Tetragonal MgCd4Se5 from first principles

MgCd4Se5 was modelled from MgCd4S5 (I-4; itself a constructed crystal) by replacing S by Se.

Method
We optimised the atoms and lattice with plane-wave r2SCAN in our DFT code, keeping the symmetry. We then ran the hybrid HSE06 (VASP) on the result.

Computing times, on virtual CPUs of a shared AMD EPYC server
Method | k-points | One run
r2SCAN (our DFT code) | 5×5×5 | 2.1 min on 1 CPU
r2SCAN+D4 (our DFT code) | 5×5×5 | 67 s on 1 CPU
TASK (GPAW) | 5×5×5 | not given
B3LYP (our DFT code) | 3×3×3 | 70 s on 2 CPUs
HSE06 (VASP) | 3×3×3 | not given
One run is the wall time to compute the 10-atom cell from scratch, at fixed geometry with those k-points, plus any analysis of its bands, orbitals and charges, which differs between methods. Semilocal runs correct the energies, forces and stresses of HSE06 (VASP) for a coarse k-mesh, and a single run's time leaves them out.

For the thermal conductivity, force constants were fitted to randomly displaced supercells, with k-meshes of their own, for the phonons' Boltzmann equation with three-phonon, four-phonon and isotope scattering. The crystal is perfect, ordered and at its 0 K volume, and conduction and scattering by electrons are left out. With r2SCAN or PBEsol, half of about 90 measured crystals came within a fifth and nine in ten within a factor of 2, not counting the softest and most anharmonic, for which no value is given. A random alloy can conduct several times less than an ordered one, and tens of times less if its masses differ widely. A learned potential lacks long-range dipole forces, and is typically 10 to 25% from DFT. The HSE06 k-mesh is coarse, which can put its gap about 0.05 eV off.

Structure
The crystal is tetragonal, I-4 (No. 82), with a = 9.636 Å, c = 6.096 Å. Its sites are Mg 2a (0, 0, 0); Se 2d (1/2, 0, 1/4), 8g (0.304, 0.403, 0.257); Cd 8g (0.202, 0.600, 0.001).

Properties
Band gap (eV): r2SCAN gives 1.47, HSE06 gives 1.92
Formation energy (eV/atom): r2SCAN gives −0.903
Volume per atom (Å³): r2SCAN gives 28.30
Mean lattice thermal conductivity at 300 K (W/(m K)): r2SCAN gives 4.93

In r2SCAN the gap is direct; the valence edge is mainly Se p; the conduction edge is mainly Cd s and Se s. Local-orbital PBEsol in the program CP2K disagrees on the band gap, giving 0.79 eV. The machine-learned potential PET-OMAD-S+D3(BJ) disagrees on the mean lattice thermal conductivity at 300 K, giving 3.23 W/(m K).

Stability
At 0 K, r2SCAN finds no imaginary vibration at the zone centre.